Relaxed point defects in InGaSnO5 (Pnma)

Each is one defect in a periodic cell, named by the atoms that it adds and removes. Nearby atoms may have rearranged, and its site needn't be the most stable one. Unless it was free, the lattice is the bulk crystal's, which may come from another functional.

Ga in place of one O atom (Ga13In12O59Sn12, charge +5), loosely relaxed in r2SCAN:
96
Lattice="-10.297 0 0 0 0 -10.434 0 -11.6277 0" pbc="T T T"
O -7.657 -10.597 -10.408
O -2.717 -4.791 -10.355
O -2.753 -8.707 -10.3
O -0.842 -10.607 -10.169
O -2.705 -0.912 -10.079
O -4.577 -10.647 -9.989
O -0.932 -6.751 -9.95
O -0.876 -2.862 -9.931
Sn -7.615 -8.586 -9.757
O -4.322 -6.712 -9.761
Sn -7.612 -4.785 -9.784
O -4.447 -2.859 -9.831
Sn -7.65 -0.963 -9.773
In -0.586 -8.658 -9.207
Ga -4.468 -8.531 -9.211
Ga -4.438 -4.835 -9.232
In -0.579 -4.827 -9.196
Ga -4.492 -1.022 -9.176
In -0.58 -0.915 -9.172
O -6.159 -4.756 -8.456
O -6.17 -8.639 -8.423
O -6.203 -0.877 -8.444
O -8.946 -8.766 -8.285
O -8.933 -4.769 -8.266
O -8.943 -0.934 -8.255
O -3.83 -8.807 -7.435
O -3.813 -4.787 -7.411
O -3.934 -1.015 -7.319
O -0.946 -8.827 -7.201
O -0.956 -4.838 -7.198
O -0.937 -0.927 -7.142
Ga -9.473 -8.688 -6.484
Ga -9.514 -4.939 -6.459
In -5.761 -4.862 -6.467
Ga -9.443 -0.987 -6.467
In -5.892 -0.983 -6.453
In -5.753 -8.775 -6.422
Sn -2.482 -8.703 -5.952
O -9.39 -6.835 -5.961
Sn -2.496 -0.996 -5.962
Sn -2.462 -4.869 -5.925
O -9.508 -10.723 -5.82
O -9.565 -2.82 -5.786
O -6.047 -6.804 -5.72
O -5.947 -10.732 -5.557
O -6.027 -2.893 -5.646
O -2.451 -10.665 -5.328
O -7.814 -8.802 -5.272
O -7.872 -4.817 -5.317
O -2.464 -6.794 -5.189
O -2.344 -2.919 -5.204
O -7.818 -0.967 -5.21
O -4.231 -8.729 -4.705
O -4.223 -4.855 -4.724
Sn -7.821 -6.792 -4.56
O -0.781 -4.918 -4.576
Ga -0.589 -10.61 -4.461
O -0.903 -8.74 -4.514
Sn -7.819 -2.939 -4.479
Sn -7.75 -10.665 -4.417
Ga -0.584 -3.031 -4.281
O -3.924 -1.027 -4.343
O -1.104 -0.893 -4.243
In -4.541 -6.789 -3.985
Ga -0.8 -6.819 -4.002
In -4.427 -10.618 -3.921
In -4.636 -3.023 -3.94
O -9.329 -6.904 -3.291
O -9.387 -10.691 -3.203
O -9.34 -2.961 -3.208
O -6.499 -6.672 -3.058
O -6.486 -2.914 -2.954
O -6.296 -10.618 -2.883
Ga -2.521 -1.19 -2.938
O -2.908 -11.064 -2.329
O -1.368 -6.716 -2.18
O -1.441 -2.511 -2.139
O -4.168 -6.821 -1.975
O -3.99 -2.417 -2.016
In -9.695 -6.701 -1.296
In -9.472 -10.573 -1.193
Ga -5.919 -6.688 -1.246
In -9.688 -2.852 -1.222
Ga -5.881 -2.826 -1.128
Ga -6.01 -10.596 -0.985
O -5.978 -8.662 -0.666
Sn -2.692 -6.732 -0.673
O -5.883 -4.755 -0.674
O -6.016 -0.919 -0.672
O -9.39 -8.624 -0.508
O -9.429 -4.794 -0.508
Sn -2.695 -2.877 -0.507
O -9.42 -0.913 -0.495
Sn -2.765 -10.635 -0.399
O -7.581 -6.69 -0.115
O -7.633 -2.865 -0.086

Ga in place of one O atom (Ga13In12O59Sn12, charge +2, atomic moments summing to 0.7 μB), loosely relaxed in r2SCAN:
96
Lattice="-10.297 0 0 0 0 -10.434 0 -11.6277 0" pbc="T T T"
O -2.619 -4.858 -10.336
O -0.859 -6.858 -9.914
O -0.865 -2.844 -9.916
Sn -7.658 -8.752 -9.754
Sn -7.592 -4.868 -9.787
Sn -7.634 -0.981 -9.761
O -4.208 -6.775 -9.705
O -4.267 -2.966 -9.746
O -4.21 -10.657 -9.642
Ga -4.557 -8.627 -9.486
Ga -4.549 -1.091 -9.49
In -0.668 -8.896 -9.209
Ga -4.299 -4.869 -9.177
In -0.576 -4.853 -9.197
In -0.641 -0.804 -9.231
O -6.149 -8.672 -8.462
O -6.081 -4.901 -8.503
O -6.133 -1.077 -8.458
O -8.99 -8.878 -8.269
O -8.904 -4.839 -8.269
O -8.969 -0.83 -8.277
Ga -2.987 -10.65 -8.126
O -3.716 -0.67 -7.454
O -3.727 -9.005 -7.447
O -3.767 -4.824 -7.361
O -0.996 -8.525 -7.193
O -0.957 -4.838 -7.191
O -0.991 -1.111 -7.204
In -5.745 -8.697 -6.473
In -5.742 -4.83 -6.472
In -5.74 -0.959 -6.47
Ga -9.546 -8.67 -6.44
Ga -9.5 -4.827 -6.438
Ga -9.538 -0.998 -6.448
O -9.577 -10.65 -5.87
O -9.424 -6.754 -5.912
Sn -2.426 -4.832 -5.868
O -9.42 -2.908 -5.914
O -6 -10.644 -5.763
Sn -2.406 -8.66 -5.816
Sn -2.397 -1.001 -5.817
O -5.994 -6.775 -5.734
O -5.994 -2.885 -5.733
O -7.816 -8.72 -5.372
O -7.813 -0.943 -5.363
O -7.771 -4.83 -5.284
O -2.408 -10.644 -5.178
O -2.451 -6.75 -5.104
O -2.449 -2.911 -5.109
O -4.225 -8.702 -4.764
O -4.224 -0.961 -4.768
O -4.243 -4.833 -4.712
Sn -7.809 -10.644 -4.642
Sn -7.804 -6.779 -4.582
Sn -7.799 -2.885 -4.573
O -0.776 -8.678 -4.526
O -0.772 -4.83 -4.543
O -0.775 -0.983 -4.526
Ga -0.642 -10.642 -4.133
In -4.521 -10.644 -4.03
In -4.501 -6.76 -3.965
Ga -0.701 -6.734 -3.998
In -4.506 -2.901 -3.971
Ga -0.704 -2.925 -3.996
O -9.234 -10.588 -3.294
O -9.255 -6.765 -3.23
O -9.258 -2.847 -3.234
O -6.483 -10.656 -3.107
O -6.468 -6.908 -3.081
O -6.463 -2.801 -3.063
O -1.268 -10.702 -2.224
O -1.321 -6.75 -2.187
O -1.317 -2.956 -2.183
O -4.194 -10.686 -1.998
O -4.14 -2.968 -1.955
O -4.151 -6.817 -1.941
In -9.612 -10.688 -1.335
Ga -5.958 -10.672 -1.301
Ga -5.939 -6.773 -1.277
Ga -5.908 -2.981 -1.255
In -9.691 -6.815 -1.224
In -9.681 -2.918 -1.229
Sn -2.657 -10.681 -0.807
O -6.038 -4.885 -0.763
Sn -2.621 -6.78 -0.667
Sn -2.624 -2.942 -0.667
O -5.852 -8.749 -0.61
O -5.845 -0.96 -0.608
O -9.449 -8.799 -0.484
O -9.385 -4.859 -0.494
O -9.397 -0.947 -0.506
O -7.554 -10.672 -0.13
O -7.609 -6.849 -0.114
O -7.568 -2.893 -0.103
O -2.673 -8.78 -0.026
O -2.723 -0.951 -0.012

Ga in place of one O atom (Ga13In12O59Sn12, charge +4, atomic moments summing to 0.7 μB), loosely relaxed in r2SCAN:
96
Lattice="-10.297 0 0 0 0 -10.434 0 -11.6277 0" pbc="T T T"
O -7.656 -10.591 -10.415
O -2.72 -4.791 -10.354
O -2.748 -8.695 -10.294
O -0.839 -10.603 -10.132
O -2.708 -0.911 -10.091
O -4.564 -10.632 -9.981
O -0.926 -6.743 -9.948
O -0.877 -2.86 -9.93
Sn -7.619 -8.583 -9.755
O -4.333 -6.71 -9.763
Sn -7.615 -4.777 -9.785
O -4.45 -2.86 -9.824
Sn -7.65 -0.956 -9.776
In -0.591 -8.654 -9.203
Ga -4.469 -8.538 -9.215
Ga -4.444 -4.833 -9.235
In -0.58 -4.821 -9.194
Ga -4.491 -1.005 -9.187
In -0.583 -0.91 -9.17
O -6.164 -4.755 -8.453
O -6.172 -8.64 -8.42
O -6.202 -0.866 -8.446
O -8.947 -8.749 -8.277
O -8.934 -4.758 -8.263
O -8.939 -0.945 -8.256
O -3.833 -8.805 -7.435
O -3.818 -4.802 -7.413
O -3.932 -1.012 -7.329
O -0.949 -8.806 -7.197
O -0.961 -4.856 -7.198
O -0.934 -0.953 -7.141
Ga -9.48 -8.684 -6.474
Ga -9.517 -4.933 -6.453
In -5.763 -4.866 -6.463
Ga -9.444 -0.993 -6.468
In -5.89 -0.98 -6.454
In -5.755 -8.785 -6.421
O -9.392 -6.826 -5.957
Sn -2.498 -1.003 -5.967
Sn -2.485 -8.706 -5.95
Sn -2.468 -4.877 -5.926
O -9.519 -10.723 -5.824
O -9.567 -2.842 -5.79
O -6.046 -6.811 -5.721
O -6.023 -2.894 -5.651
O -5.947 -10.735 -5.55
O -2.432 -10.67 -5.337
O -7.821 -8.8 -5.274
O -7.862 -4.822 -5.315
O -2.47 -6.796 -5.185
O -2.355 -2.933 -5.215
O -7.829 -0.975 -5.22
O -4.228 -8.736 -4.705
O -4.232 -4.862 -4.723
Sn -7.819 -6.796 -4.56
O -0.788 -4.923 -4.573
Ga -0.597 -10.612 -4.456
O -0.895 -8.733 -4.521
Sn -7.815 -2.941 -4.481
Sn -7.761 -10.668 -4.408
Ga -0.589 -3.034 -4.283
O -3.919 -1.029 -4.348
O -1.093 -0.921 -4.263
In -4.542 -6.798 -3.984
Ga -0.799 -6.821 -4.003
In -4.433 -10.62 -3.897
In -4.628 -3.021 -3.944
O -9.327 -6.896 -3.289
O -9.409 -10.7 -3.203
O -9.337 -2.98 -3.212
O -6.498 -6.683 -3.053
O -6.481 -2.913 -2.955
O -6.306 -10.607 -2.871
Ga -2.502 -1.19 -2.942
O -2.873 -11.055 -2.361
O -1.366 -6.721 -2.179
O -1.443 -2.537 -2.15
O -4.163 -6.806 -1.976
O -3.994 -2.42 -2.014
In -9.694 -6.699 -1.292
In -9.501 -10.569 -1.191
Ga -5.913 -6.686 -1.238
In -9.691 -2.847 -1.226
Ga -5.871 -2.82 -1.129
Ga -5.995 -10.585 -0.98
O -5.972 -8.647 -0.657
Sn -2.69 -6.732 -0.669
O -5.883 -4.753 -0.672
O -6.004 -0.914 -0.666
O -9.389 -8.618 -0.505
O -9.429 -4.789 -0.509
Sn -2.698 -2.874 -0.506
O -9.419 -0.913 -0.497
Sn -2.751 -10.626 -0.424
O -7.584 -6.683 -0.111
O -7.628 -2.862 -0.092

Ga in place of one Sn atom (Ga13In12O60Sn11, charge -1), loosely relaxed in r2SCAN:
96
Lattice="-10.297 0 0 0 0 -10.434 0 -11.6277 0" pbc="T T T"
O -2.675 -8.723 -10.36
O -2.675 -0.967 -10.36
O -2.676 -4.845 -10.347
O -0.878 -10.659 -9.945
O -0.885 -6.786 -9.919
O -0.886 -2.903 -9.919
Sn -7.604 -8.728 -9.785
Sn -7.608 -4.845 -9.781
Sn -7.604 -0.961 -9.785
O -4.278 -10.66 -9.726
O -4.305 -6.787 -9.726
O -4.305 -2.904 -9.727
Ga -4.365 -8.738 -9.205
In -0.586 -8.733 -9.186
Ga -4.376 -4.845 -9.214
In -0.597 -4.844 -9.183
Ga -4.365 -0.953 -9.205
In -0.586 -0.956 -9.185
O -6.126 -8.71 -8.469
O -6.132 -4.843 -8.464
O -6.125 -0.978 -8.468
O -8.929 -8.735 -8.265
O -8.935 -4.84 -8.265
O -8.929 -0.942 -8.265
O -3.803 -8.743 -7.368
O -3.8 -4.848 -7.38
O -3.804 -0.954 -7.368
O -0.975 -8.697 -7.18
O -0.981 -4.846 -7.177
O -0.974 -0.996 -7.179
Ga -9.504 -8.77 -6.408
In -5.793 -8.751 -6.443
Ga -9.516 -4.843 -6.422
In -5.768 -4.844 -6.45
Ga -9.503 -0.916 -6.407
In -5.793 -0.936 -6.442
O -9.501 -10.658 -5.878
Sn -2.459 -8.728 -5.862
O -9.464 -6.784 -5.917
Sn -2.469 -4.845 -5.868
O -9.462 -2.902 -5.919
Sn -2.458 -0.96 -5.863
O -6.091 -10.657 -5.704
O -6.042 -6.792 -5.731
O -6.041 -2.896 -5.731
O -7.846 -8.759 -5.271
O -7.823 -4.844 -5.287
O -7.845 -0.927 -5.269
O -2.435 -10.658 -5.146
O -2.481 -6.779 -5.137
O -2.483 -2.91 -5.138
O -4.257 -8.726 -4.705
O -4.274 -4.844 -4.705
O -4.255 -0.963 -4.703
Ga -7.838 -10.657 -4.553
Sn -7.844 -6.818 -4.571
Sn -7.843 -2.869 -4.572
O -0.841 -8.695 -4.509
O -0.851 -4.843 -4.518
O -0.842 -0.992 -4.508
Ga -0.686 -10.657 -4.05
In -4.628 -10.658 -3.988
In -4.558 -6.79 -3.979
Ga -0.774 -6.779 -4.004
In -4.558 -2.898 -3.979
Ga -0.775 -2.907 -4.003
O -9.25 -10.653 -3.303
O -9.319 -6.731 -3.247
O -9.319 -2.947 -3.248
O -6.555 -10.655 -3.082
O -6.511 -6.776 -3.05
O -6.511 -2.904 -3.049
O -1.334 -10.664 -2.197
O -1.362 -6.78 -2.161
O -1.362 -2.918 -2.161
O -4.176 -10.659 -1.979
O -4.17 -6.774 -1.965
O -4.17 -2.922 -1.965
In -9.661 -10.657 -1.31
Ga -5.96 -10.659 -1.285
In -9.699 -6.786 -1.243
Ga -5.928 -6.788 -1.22
In -9.7 -2.905 -1.244
Ga -5.927 -2.903 -1.219
Sn -2.675 -10.659 -0.683
O -5.987 -8.72 -0.705
O -5.983 -4.845 -0.693
O -5.986 -0.97 -0.705
Sn -2.69 -6.786 -0.646
Sn -2.69 -2.905 -0.646
O -9.401 -8.722 -0.515
O -9.411 -4.845 -0.502
O -9.402 -0.966 -0.516
O -7.611 -10.659 -0.087
O -7.618 -6.783 -0.076
O -7.618 -2.907 -0.076

Sn in place of one O atom (Ga12In12O59Sn13, charge +2), loosely relaxed in r2SCAN:
96
Lattice="-10.297 0 0 0 0 -10.434 0 -11.6277 0" pbc="T T T"
O -2.686 -8.716 -10.303
O -2.675 -4.834 -10.265
O -2.648 -1.043 -10.24
O -0.868 -6.78 -9.922
O -0.848 -2.951 -9.918
O -4.294 -10.725 -9.802
O -0.817 -10.692 -9.77
Sn -7.606 -8.765 -9.813
O -4.41 -6.766 -9.756
Sn -7.598 -4.88 -9.782
O -4.383 -2.926 -9.777
Sn -7.604 -0.994 -9.802
Ga -4.458 -8.795 -9.32
In -0.608 -8.724 -9.174
Ga -4.426 -4.816 -9.198
Ga -4.405 -1.004 -9.22
In -0.576 -4.856 -9.145
In -0.59 -1.033 -9.147
O -6.168 -8.872 -8.467
O -6.147 -0.94 -8.46
O -6.159 -4.824 -8.43
O -8.921 -8.645 -8.287
O -8.916 -4.972 -8.254
O -8.91 -1.021 -8.276
O -3.82 -8.722 -7.483
O -3.804 -4.848 -7.382
O -3.809 -1.032 -7.395
O -0.916 -8.605 -7.141
O -0.954 -4.832 -7.135
O -0.934 -1.102 -7.129
In -5.763 -8.741 -6.495
Ga -9.434 -8.637 -6.495
Ga -9.463 -4.826 -6.452
Ga -9.444 -1.134 -6.49
In -5.763 -0.97 -6.462
In -5.755 -4.846 -6.432
Sn -2.51 -8.696 -6.007
O -9.512 -10.637 -5.923
Sn -2.486 -4.832 -5.873
O -9.357 -2.97 -5.938
Sn -2.492 -1.023 -5.9
O -9.55 -6.754 -5.784
O -6.104 -10.665 -5.699
O -6.036 -6.818 -5.712
O -6.046 -2.892 -5.691
O -2.336 -10.644 -5.325
O -7.889 -8.708 -5.268
O -7.787 -4.884 -5.262
O -2.419 -6.803 -5.172
O -7.897 -0.963 -5.25
O -2.52 -2.919 -5.1
O -4.271 -8.76 -4.797
O -4.276 -4.867 -4.704
O -4.253 -0.931 -4.724
Ga -0.538 -10.776 -4.557
Sn -7.857 -10.66 -4.508
Sn -7.754 -6.788 -4.483
O -0.896 -4.796 -4.474
Sn -7.808 -2.927 -4.51
O -0.897 -1.023 -4.497
O -0.864 -8.724 -4.423
Ga -0.556 -6.649 -4.248
In -4.645 -10.665 -3.965
In -4.527 -6.802 -3.971
In -4.537 -2.895 -3.957
Ga -0.817 -2.91 -3.935
O -9.467 -10.684 -3.256
O -9.331 -2.924 -3.254
O -9.268 -6.692 -3.209
O -6.561 -10.599 -2.988
O -6.427 -6.916 -2.985
O -6.486 -2.896 -3.009
Sn -2.191 -8.817 -2.764
O -1.336 -6.996 -2.159
O -1.342 -2.908 -2.119
O -4.15 -10.865 -1.99
O -4.066 -6.746 -1.955
O -4.131 -2.958 -1.961
In -9.778 -10.707 -1.212
Ga -5.864 -10.724 -1.158
In -9.638 -6.806 -1.211
In -9.66 -2.94 -1.23
Ga -5.872 -2.937 -1.169
Ga -5.814 -6.802 -1.132
O -5.963 -4.871 -0.675
O -5.967 -1.007 -0.674
Sn -2.603 -10.771 -0.631
O -5.832 -8.766 -0.615
Sn -2.675 -2.927 -0.622
O -9.424 -8.758 -0.52
Sn -2.698 -6.739 -0.508
O -9.388 -4.88 -0.489
O -9.406 -0.994 -0.508
O -7.62 -10.678 -0.12
O -7.576 -6.835 -0.095
O -7.613 -2.939 -0.07

Sn in place of one O atom (Ga12In12O59Sn13, charge +4), loosely relaxed in r2SCAN:
96
Lattice="-10.297 0 0 0 0 -10.434 0 -11.6277 0" pbc="T T T"
O -2.722 -8.722 -10.264
O -2.675 -4.847 -10.328
O -0.861 -10.634 -10.209
O -2.713 -0.959 -10.09
O -0.884 -6.773 -9.963
O -0.859 -2.885 -9.972
Sn -7.605 -8.631 -9.769
O -4.333 -6.753 -9.762
Sn -7.591 -4.796 -9.795
O -4.406 -2.915 -9.753
Sn -7.625 -0.969 -9.814
O -4.484 -10.659 -9.664
In -0.599 -8.706 -9.254
Ga -4.485 -8.613 -9.204
Ga -4.447 -4.879 -9.22
In -0.587 -4.849 -9.192
In -0.588 -0.924 -9.225
Ga -4.485 -1.007 -9.148
O -6.198 -8.636 -8.4
O -6.169 -4.845 -8.427
O -6.223 -1.091 -8.445
O -8.966 -8.763 -8.313
O -8.931 -4.665 -8.301
O -8.954 -0.955 -8.301
O -3.85 -8.695 -7.407
O -3.804 -4.802 -7.408
O -3.958 -0.949 -7.26
O -0.965 -8.73 -7.243
O -0.941 -4.915 -7.18
O -0.962 -1.033 -7.192
Ga -9.499 -8.556 -6.517
Ga -9.451 -4.864 -6.507
Ga -9.477 -1.064 -6.508
In -5.94 -0.973 -6.477
In -5.77 -8.737 -6.42
In -5.731 -4.828 -6.435
Sn -2.488 -8.674 -5.967
O -9.29 -6.726 -6.028
Sn -2.486 -0.998 -5.955
O -9.492 -10.75 -5.919
Sn -2.469 -4.881 -5.92
O -9.571 -2.912 -5.802
O -6.025 -6.79 -5.69
O -6.028 -10.718 -5.611
O -5.936 -2.841 -5.604
O -2.323 -10.644 -5.338
O -7.875 -8.765 -5.3
O -7.775 -4.782 -5.316
O -7.874 -1.003 -5.257
O -2.397 -2.923 -5.216
O -2.507 -6.8 -5.147
O -4.23 -8.766 -4.715
O -0.766 -8.643 -4.66
O -4.236 -4.847 -4.702
Ga -0.541 -10.534 -4.606
Sn -7.796 -6.766 -4.556
Sn -7.862 -10.661 -4.499
O -0.882 -4.925 -4.513
Sn -7.748 -2.93 -4.458
O -0.927 -0.967 -4.402
Ga -0.576 -3.075 -4.277
O -3.767 -0.912 -4.206
In -4.53 -6.805 -3.97
Ga -0.817 -6.794 -3.976
In -4.652 -10.607 -3.904
In -4.491 -2.958 -3.922
O -9.501 -10.653 -3.265
O -9.327 -6.761 -3.312
O -9.293 -3 -3.228
O -6.492 -6.802 -3.025
O -6.407 -2.868 -2.964
O -6.586 -10.658 -2.934
Sn -2.135 -0.803 -2.727
O -1.352 -6.879 -2.164
O -1.408 -2.67 -2.225
O -4.14 -6.726 -1.969
O -4.129 -10.516 -1.908
O -4.014 -2.536 -1.933
In -9.666 -6.739 -1.295
In -9.456 -10.601 -1.242
Ga -5.881 -6.729 -1.205
In -9.652 -2.903 -1.238
Ga -5.887 -10.599 -1.085
Ga -5.82 -2.835 -1.127
O -5.881 -4.78 -0.655
O -5.924 -8.681 -0.605
Sn -2.678 -6.789 -0.649
O -9.407 -0.936 -0.554
O -5.927 -0.918 -0.619
O -9.36 -8.668 -0.547
O -9.413 -4.83 -0.512
Sn -2.696 -2.935 -0.491
Sn -2.836 -10.656 -0.412
O -7.581 -6.718 -0.108
O -7.613 -2.877 -0.13
O -7.608 -10.623 -0.033

Sn in place of one O atom (Ga12In12O59Sn13, charge +6), loosely relaxed in r2SCAN:
96
Lattice="-10.297 0 0 0 0 -10.434 0 -11.6277 0" pbc="T T T"
O -7.652 -10.607 -10.427
O -2.766 -8.689 -10.256
O -2.721 -4.818 -10.314
O -0.847 -10.604 -10.164
O -2.713 -0.914 -10.109
O -4.597 -10.661 -9.974
O -0.93 -6.762 -9.958
O -0.865 -2.879 -9.861
Sn -7.615 -8.59 -9.762
O -4.358 -6.705 -9.784
Sn -7.613 -4.811 -9.793
O -4.465 -2.864 -9.83
Sn -7.662 -0.963 -9.781
In -0.576 -8.657 -9.197
Ga -4.485 -8.504 -9.198
Ga -4.457 -4.853 -9.225
In -0.572 -4.855 -9.185
Ga -4.541 -1.009 -9.221
In -0.575 -0.914 -9.182
O -6.17 -4.742 -8.458
O -6.182 -8.627 -8.418
O -6.227 -0.885 -8.446
O -8.94 -8.785 -8.287
O -8.926 -4.892 -8.283
O -8.947 -0.893 -8.264
O -3.838 -8.803 -7.434
O -3.82 -4.769 -7.408
O -3.954 -1.015 -7.353
O -0.942 -8.826 -7.191
O -0.943 -4.812 -7.184
O -0.927 -0.896 -7.144
Ga -9.455 -8.692 -6.493
Ga -9.488 -5.008 -6.493
In -5.776 -4.861 -6.474
In -5.91 -0.975 -6.467
Ga -9.424 -0.946 -6.481
In -5.767 -8.757 -6.425
Sn -2.49 -8.695 -5.959
O -9.379 -6.857 -5.958
Sn -2.51 -0.972 -6.024
Sn -2.466 -4.869 -5.932
O -9.497 -10.704 -5.812
O -9.524 -2.8 -5.846
O -6.047 -6.788 -5.711
O -6.038 -2.889 -5.652
O -5.952 -10.727 -5.568
O -2.461 -10.674 -5.313
O -7.795 -8.799 -5.26
O -7.885 -4.817 -5.313
O -2.478 -6.787 -5.192
O -2.305 -2.874 -5.17
O -7.821 -0.951 -5.209
O -4.238 -8.708 -4.721
O -4.209 -4.839 -4.726
O -0.79 -4.94 -4.59
Ga -0.564 -10.559 -4.474
O -0.931 -8.725 -4.508
Sn -7.813 -6.793 -4.545
Sn -7.822 -2.927 -4.494
Sn -7.743 -10.656 -4.405
Ga -0.499 -3.092 -4.42
O -3.97 -1.023 -4.364
O -1.037 -0.852 -4.239
In -4.533 -6.776 -3.984
Ga -0.808 -6.825 -3.997
In -4.463 -10.574 -3.945
In -4.704 -3.048 -3.94
O -9.334 -6.909 -3.296
O -9.385 -10.662 -3.207
O -9.359 -2.945 -3.237
O -6.488 -6.657 -3.052
O -6.294 -10.637 -2.875
O -6.514 -2.893 -2.935
Sn -2.501 -1.21 -2.913
O -2.941 -10.972 -2.301
O -1.368 -6.724 -2.18
O -4.157 -6.838 -1.978
O -1.396 -2.57 -2.003
O -3.953 -2.464 -2.019
In -9.696 -6.714 -1.301
In -9.473 -10.569 -1.197
Ga -5.901 -6.702 -1.24
In -9.651 -2.872 -1.222
Ga -5.904 -2.844 -1.106
Ga -5.999 -10.598 -0.983
O -5.958 -8.672 -0.655
Sn -2.688 -6.741 -0.674
O -5.883 -4.754 -0.679
O -5.988 -0.938 -0.657
O -9.386 -8.63 -0.506
O -9.427 -4.806 -0.513
O -9.428 -0.918 -0.516
Sn -2.683 -2.906 -0.405
Sn -2.776 -10.605 -0.341
O -7.569 -6.702 -0.134
O -7.646 -2.874 -0.075

Sn in place of one O atom (Ga12In12O59Sn13, charge -2), loosely relaxed in r2SCAN:
96
Lattice="-10.297 0 0 0 0 -10.434 0 -11.6277 0" pbc="T T T"
O -2.553 -8.616 -10.415
O -2.567 -1.075 -10.399
O -0.842 -10.66 -9.919
O -0.82 -6.76 -9.934
O -0.821 -2.93 -9.93
Sn -7.578 -8.694 -9.779
O -4.237 -6.621 -9.83
Sn -7.607 -4.848 -9.771
O -4.251 -3.079 -9.834
Sn -7.576 -1.003 -9.773
In -0.597 -8.712 -9.223
Ga -4.317 -4.85 -9.203
In -0.555 -4.845 -9.221
In -0.597 -0.979 -9.22
Sn -4.784 -10.665 -9.097
Ga -4.301 -8.238 -8.964
Ga -4.315 -1.469 -8.953
O -6.092 -4.858 -8.501
O -6.235 -8.041 -8.408
O -6.249 -1.678 -8.398
O -8.94 -8.795 -8.273
O -8.94 -0.882 -8.27
O -8.924 -4.843 -8.233
O -3.768 -4.839 -7.388
O -1.014 -8.768 -7.193
O -3.787 -8.026 -7.173
O -1.007 -4.864 -7.223
O -3.792 -1.677 -7.167
O -1.016 -0.938 -7.19
Ga -9.536 -8.761 -6.463
In -5.781 -8.708 -6.502
In -5.748 -4.846 -6.5
In -5.786 -0.986 -6.502
Ga -9.537 -0.932 -6.46
Ga -9.584 -4.848 -6.407
O -9.453 -10.661 -5.918
O -9.513 -6.835 -5.911
Sn -2.444 -4.847 -5.87
O -9.509 -2.861 -5.916
Sn -2.453 -8.677 -5.823
Sn -2.457 -1.018 -5.822
O -6.044 -10.661 -5.741
O -6.051 -6.759 -5.711
O -6.053 -2.935 -5.708
O -7.822 -8.73 -5.315
O -7.894 -4.848 -5.343
O -7.824 -0.964 -5.312
O -2.488 -10.662 -5.194
O -2.407 -6.744 -5.041
O -2.407 -2.95 -5.038
O -4.246 -4.848 -4.753
O -4.27 -8.732 -4.696
O -4.272 -0.964 -4.693
Sn -7.849 -10.66 -4.55
Sn -7.828 -6.784 -4.612
O -0.665 -4.845 -4.633
Sn -7.831 -2.911 -4.61
O -0.844 -8.747 -4.498
O -0.846 -0.948 -4.498
In -4.571 -10.661 -3.955
Ga -0.806 -10.662 -3.958
In -4.545 -6.777 -4
Ga -0.682 -6.777 -4.048
In -4.549 -2.918 -4
Ga -0.685 -2.915 -4.043
O -9.257 -6.849 -3.262
O -9.259 -2.837 -3.261
O -9.336 -10.661 -3.247
O -6.5 -6.684 -3.108
O -6.503 -3.022 -3.104
O -6.524 -10.66 -3.046
O -1.279 -6.678 -2.237
O -1.281 -3.014 -2.233
O -1.37 -10.665 -2.14
O -4.165 -10.668 -1.972
O -4.157 -6.774 -1.996
O -4.158 -2.919 -1.997
Ga -5.967 -6.75 -1.287
Ga -5.965 -2.947 -1.283
In -9.684 -10.662 -1.215
Ga -5.936 -10.665 -1.166
In -9.642 -6.78 -1.249
In -9.642 -2.913 -1.247
O -6.161 -8.624 -0.849
Sn -2.602 -6.75 -0.753
O -6.033 -4.85 -0.761
O -6.162 -1.072 -0.847
Sn -2.606 -2.938 -0.75
Sn -2.693 -10.659 -0.596
O -9.413 -8.699 -0.512
O -9.401 -4.847 -0.535
O -9.412 -0.997 -0.508
O -7.746 -10.662 -0.078
O -7.675 -6.744 -0.092
O -7.673 -2.953 -0.092
O -2.551 -4.844 -0.014
